Relaxed structures: P-62m TaN(11-20) on Imma Zn2SnO4(010) [spinel (110)]

2 cells of TaN(11-20) on 1 of Zn2SnO4(010), with [0001] along [100]; the film is strained by +3.0% and −3.7% in the plane and +1.1% along its normal. The learned potential PET-MAD placed the film on the substrate, for up to three pairs of terminations. DFT then relaxed up to 6 Å on each side of the interface, with the rest of the substrate held and the rest of the film rigid, and the same atoms of each slab alone.

The interface (30 N, 64 O, 16 Sn, 30 Ta and 32 Zn atoms), relaxed in r2SCAN+rVV10:
172
Lattice="5.9844 0 0 0 8.6596 0 0 0 50.4" pbc="T T F"
O 1.538 4.571 7.002
O 4.448 4.571 7
O 1.453 8.418 7
O 4.529 8.416 7.002
Zn 1.496 6.496 7.239
Zn 4.489 6.494 7.237
Zn 2.992 0.754 7.432
Zn 0.001 3.574 7.432
Sn 0 0.033 8.392
Sn 2.994 4.294 8.392
O 5.983 2.065 8.578
O 2.991 2.263 8.578
O 2.993 6.356 8.55
O 0.001 6.633 8.551
O 1.391 0.06 10.039
O 4.593 0.06 10.038
O 1.601 4.268 10.038
O 4.385 4.269 10.04
Zn 1.496 2.165 10.092
Zn 4.488 2.165 10.092
Zn 0 5.482 10.126
Zn 2.993 7.506 10.125
O 5.983 2.042 11.518
O 2.991 2.287 11.519
Sn 0 0 11.598
Sn 2.992 4.33 11.598
O 2.992 6.368 11.704
O 0 6.622 11.704
Zn 2.992 1.222 13.157
Zn 0 3.108 13.157
O 1.593 4.335 13.157
O 4.391 4.335 13.157
Zn 1.496 6.495 13.157
Zn 4.488 6.495 13.157
O 1.399 8.654 13.157
O 4.585 8.654 13.157
O 2.992 6.368 14.611
O 0 6.622 14.611
Sn 0 0 14.716
Sn 2.992 4.33 14.716
O 0 2.038 14.822
O 2.992 2.292 14.822
O 1.399 0.006 16.275
O 4.585 0.006 16.275
Zn 1.496 2.165 16.275
Zn 4.488 2.165 16.275
O 1.593 4.324 16.275
O 4.391 4.324 16.275
Zn 0 5.552 16.275
Zn 2.992 7.438 16.275
O 0 2.038 17.729
O 2.992 2.292 17.729
Sn 0 0 17.834
Sn 2.992 4.33 17.834
O 2.992 6.368 17.939
O 0 6.622 17.939
Zn 2.992 1.222 19.393
Zn 0 3.108 19.393
O 1.593 4.335 19.393
O 4.391 4.335 19.393
Zn 1.496 6.495 19.393
Zn 4.488 6.495 19.393
O 1.399 8.654 19.393
O 4.585 8.654 19.393
O 2.992 6.368 20.846
O 0 6.622 20.846
Sn 0 0 20.952
Sn 2.992 4.33 20.952
O 0 2.038 21.058
O 2.992 2.292 21.058
O 1.399 0.006 22.511
O 4.585 0.006 22.511
Zn 1.496 2.165 22.511
Zn 4.488 2.165 22.511
O 1.593 4.324 22.511
O 4.391 4.324 22.511
Zn 0 5.552 22.511
Zn 2.992 7.438 22.511
O 0 2.038 23.964
O 2.992 2.292 23.964
Sn 0 0 24.07
Sn 2.992 4.33 24.07
O 2.992 6.368 24.175
O 0 6.622 24.175
O 1.403 0.002 25.619
O 4.582 0.002 25.619
Zn 2.992 1.239 25.642
Zn 0 3.091 25.642
O 1.589 4.327 25.619
O 4.395 4.327 25.619
Zn 1.496 6.495 25.633
Zn 4.488 6.495 25.632
O 2.993 6.356 27.075
O 5.984 6.633 27.075
Sn 0 0.02 27.156
Sn 2.992 4.309 27.156
O -0.001 2.044 27.33
O 2.992 2.285 27.33
O 1.595 4.462 28.704
O 4.389 4.462 28.704
Zn 2.992 7.412 28.75
O 1.397 8.527 28.705
O 4.587 8.527 28.704
Zn 5.984 5.577 28.75
Zn 1.496 2.165 28.857
Zn 4.487 2.165 28.857
O -0.001 1.831 30.136
O 2.991 2.499 30.137
Sn 2.991 4.508 30.209
Sn 5.984 8.482 30.21
O 2.991 6.497 30.748
O 5.984 6.492 30.748
N 1.537 4.6 31.826
N 4.445 4.6 31.826
N 1.453 8.388 31.827
N 4.53 8.388 31.827
Ta 1.495 6.494 32.495
Ta 4.487 6.494 32.495
N 1.495 2.163 32.553
N 4.488 2.163 32.553
Ta 2.991 0.701 32.774
Ta 5.984 3.627 32.772
Ta 5.984 0.762 32.941
Ta 2.991 3.565 32.939
N 1.483 3.91 34.449
N 4.499 3.91 34.449
N 1.507 0.417 34.451
N 4.475 0.417 34.451
N 1.495 6.494 34.674
N 4.487 6.494 34.674
Ta 1.496 2.164 35.43
Ta 4.486 2.164 35.43
Ta 2.991 5.087 35.402
Ta 5.983 5.079 35.378
Ta 2.991 7.908 35.38
Ta 5.984 7.899 35.404
N 1.494 4.819 36.963
N 4.486 4.819 36.963
N 1.496 8.167 36.966
N 4.488 8.167 36.966
N 1.495 2.164 37.467
N 4.487 2.164 37.467
Ta 2.991 0.71 38.016
Ta 5.983 0.71 38.016
Ta 2.991 3.616 38.017
Ta 5.983 3.616 38.017
Ta 1.495 6.492 38.059
Ta 4.487 6.492 38.059
N 1.496 0.53 39.633
N 4.488 0.53 39.633
N 1.496 3.803 39.637
N 4.488 3.803 39.637
N 1.495 6.498 40.053
N 4.488 6.498 40.053
Ta 0 5.049 40.606
Ta 2.992 5.049 40.606
Ta 0 7.947 40.605
Ta 2.992 7.947 40.605
Ta 1.496 2.166 40.801
Ta 4.488 2.166 40.801
N 1.495 4.965 42.201
N 4.488 4.965 42.201
N 1.498 8.044 42.197
N 4.491 8.044 42.197
Ta 0.002 0.705 43.08
Ta 2.994 0.705 43.08
Ta 0 3.648 43.087
Ta 2.992 3.648 43.087
N 1.498 2.177 43.165
N 4.49 2.177 43.165
Ta 1.496 6.506 43.449
Ta 4.489 6.506 43.449

The strained slab of P-62m TaN(11-20) alone (30 N and 30 Ta atoms), relaxed in r2SCAN+rVV10:
60
Lattice="5.9844 0 0 0 8.6596 0 0 0 25.6" pbc="T T F"
N 1.493 4.825 7.013
N 4.485 4.825 7.013
N 1.493 8.171 7.013
N 4.485 8.171 7.013
N 1.493 2.168 7.416
N 4.485 2.168 7.416
Ta 2.989 0.672 7.863
Ta 5.981 0.672 7.863
Ta 2.989 3.665 7.863
Ta 5.981 3.665 7.863
Ta 1.493 6.498 7.97
Ta 4.485 6.498 7.97
N 1.493 0.477 9.543
N 4.485 0.477 9.543
N 1.492 3.86 9.543
N 4.485 3.86 9.543
N 1.493 6.499 10.02
N 4.485 6.499 10.02
Ta 1.493 2.169 10.596
Ta 4.485 2.169 10.596
Ta 2.988 5.041 10.569
Ta 5.981 5.041 10.569
Ta 2.989 7.956 10.57
Ta 5.981 7.956 10.57
N 1.492 4.825 12.136
N 4.484 4.825 12.136
N 1.494 8.173 12.139
N 4.486 8.173 12.139
N 1.493 2.17 12.64
N 4.485 2.17 12.64
Ta 2.989 0.716 13.189
Ta 5.981 0.716 13.189
Ta 2.988 3.622 13.19
Ta 5.981 3.622 13.19
Ta 1.493 6.498 13.232
Ta 4.485 6.498 13.232
N 1.494 0.536 14.806
N 4.486 0.536 14.806
N 1.494 3.809 14.81
N 4.486 3.809 14.81
N 1.493 6.504 15.226
N 4.485 6.504 15.226
Ta 2.99 5.055 15.78
Ta 5.982 5.055 15.78
Ta 2.99 7.953 15.778
Ta 5.982 7.953 15.778
Ta 1.494 2.172 15.974
Ta 4.486 2.172 15.974
N 1.493 4.971 17.374
N 4.485 4.971 17.374
N 1.496 8.049 17.37
N 4.489 8.049 17.37
Ta 0 0.71 18.253
Ta 2.992 0.71 18.253
N 1.496 2.183 18.338
N 4.488 2.183 18.338
Ta 2.99 3.653 18.26
Ta 5.982 3.653 18.26
Ta 1.494 6.511 18.622
Ta 4.487 6.511 18.622

The interface (30 N, 64 O, 16 Sn, 30 Ta and 32 Zn atoms), relaxed in r2SCAN+rVV10:
172
Lattice="5.9844 0 0 0 8.6596 0 0 0 50.4" pbc="T T F"
O 0.005 2.157 6.939
O 2.995 2.173 6.934
O 2.994 6.004 7.029
O 0.005 6.984 7.032
Sn 0.003 0.271 7.176
Sn 2.993 4.059 7.175
Zn 1.502 6.497 8.415
Zn 4.493 6.492 8.413
O 4.549 0.022 8.649
O 1.557 4.306 8.65
O 1.439 0.024 8.652
Zn 2.995 1.258 8.668
Zn 0.001 3.07 8.671
O 4.429 4.306 8.651
O 2.991 6.412 9.967
O 5.983 6.577 9.967
Sn 2.993 4.396 10.191
Sn 0 8.593 10.19
O 0 1.984 10.306
O 2.993 2.345 10.303
Zn 1.499 2.163 11.721
Zn 4.491 2.166 11.722
O 1.59 4.351 11.731
O 4.395 4.352 11.732
Zn 0.001 5.582 11.69
Zn 2.993 7.408 11.691
O 1.402 8.638 11.731
O 4.583 8.639 11.731
O 0 2.038 13.174
O 2.992 2.292 13.174
Sn 0 0 13.279
Sn 2.992 4.33 13.279
O 2.992 6.368 13.385
O 0 6.622 13.385
Zn 2.992 1.222 14.838
Zn 0 3.108 14.838
O 1.593 4.335 14.838
O 4.391 4.335 14.838
Zn 1.496 6.495 14.838
Zn 4.488 6.495 14.838
O 1.399 8.654 14.838
O 4.585 8.654 14.838
O 2.992 6.368 16.292
O 0 6.622 16.292
Sn 0 0 16.397
Sn 2.992 4.33 16.397
O 0 2.038 16.503
O 2.992 2.292 16.503
O 1.399 0.006 17.956
O 4.585 0.006 17.956
Zn 1.496 2.165 17.956
Zn 4.488 2.165 17.956
O 1.593 4.324 17.956
O 4.391 4.324 17.956
Zn 0 5.552 17.956
Zn 2.992 7.438 17.956
O 0 2.038 19.41
O 2.992 2.292 19.41
Sn 0 0 19.515
Sn 2.992 4.33 19.515
O 2.992 6.368 19.621
O 0 6.622 19.621
Zn 2.992 1.222 21.074
Zn 0 3.108 21.074
O 1.593 4.335 21.074
O 4.391 4.335 21.074
Zn 1.496 6.495 21.074
Zn 4.488 6.495 21.074
O 1.399 8.654 21.074
O 4.585 8.654 21.074
O 2.992 6.368 22.528
O 0 6.622 22.528
Sn 0 0 22.633
Sn 2.992 4.33 22.633
O 0 2.038 22.739
O 2.992 2.292 22.739
O 1.399 0.006 24.192
O 4.585 0.006 24.192
Zn 1.496 2.165 24.192
Zn 4.488 2.165 24.192
O 1.593 4.324 24.192
O 4.391 4.324 24.192
Zn 0 5.552 24.192
Zn 2.992 7.438 24.192
O 0 2.041 25.618
O 2.992 2.296 25.632
Sn 0 0.005 25.753
Sn 2.992 4.321 25.772
O 2.993 6.359 25.833
O 0 6.625 25.826
Zn 2.993 1.158 27.233
Zn 0.001 3.172 27.211
Zn 1.504 6.502 27.244
Zn 4.482 6.502 27.245
O 1.6 4.382 27.348
O 4.386 4.381 27.346
O 1.391 8.621 27.299
O 4.595 8.621 27.301
O 2.994 6.365 28.75
O 0.002 6.596 28.682
O 5.982 2.043 28.803
O 2.99 2.353 28.796
Sn 0.004 8.625 28.925
Sn 2.995 4.378 28.973
Zn 1.5 2.145 30.111
Zn 4.477 2.14 30.11
Zn 0.002 5.317 30.052
Zn 2.997 7.615 30.234
O 4.521 0.147 30.299
O 1.476 0.151 30.294
O 1.591 4.136 30.545
O 4.401 4.135 30.539
N 3.002 2.228 31.837
N 3 5.97 31.838
N 0.009 2.255 31.852
N 0.007 5.858 31.935
Ta 3 4.103 32.522
N 2.999 8.36 32.501
N 0.01 8.344 32.563
Ta 0.01 4.037 32.713
Ta 1.505 1.156 32.793
Ta 4.498 1.155 32.793
Ta 1.502 6.903 32.887
Ta 4.498 6.904 32.887
N 0.008 1.449 34.437
N 3.001 1.439 34.424
N 0.009 6.615 34.49
N 3.001 6.633 34.471
N 3.001 4.033 34.704
N 0.009 4.026 34.778
Ta 1.511 2.605 35.41
Ta 4.49 2.605 35.41
Ta 1.511 5.449 35.431
Ta 4.491 5.449 35.431
Ta 0.008 8.373 35.441
Ta 3.002 8.375 35.448
N 0.008 2.353 36.984
N 3 2.353 36.984
N 0.01 5.702 36.987
N 3.002 5.702 36.987
N 0.009 8.358 37.488
N 3.001 8.358 37.488
Ta 1.504 1.151 38.038
Ta 4.497 1.151 38.038
Ta 1.504 6.904 38.037
Ta 4.497 6.904 38.037
Ta 0.009 4.027 38.08
Ta 3.001 4.027 38.08
N 0.01 1.338 39.658
N 3.002 1.338 39.658
N 0.009 6.724 39.654
N 3.002 6.724 39.654
N 0.009 4.033 40.074
N 3.001 4.033 40.074
Ta 1.506 2.584 40.627
Ta 4.498 2.584 40.627
Ta 1.506 5.482 40.626
Ta 4.498 5.482 40.626
Ta 0.01 8.36 40.822
Ta 3.002 8.36 40.822
N 0.009 2.5 42.222
N 3.001 2.5 42.222
N 0.012 5.578 42.218
N 3.005 5.578 42.218
Ta 1.506 1.182 43.108
Ta 4.498 1.182 43.108
Ta 1.508 6.899 43.101
Ta 4.5 6.899 43.101
N 0.012 8.371 43.187
N 3.004 8.371 43.187
Ta 0.01 4.04 43.469
Ta 3.002 4.04 43.469
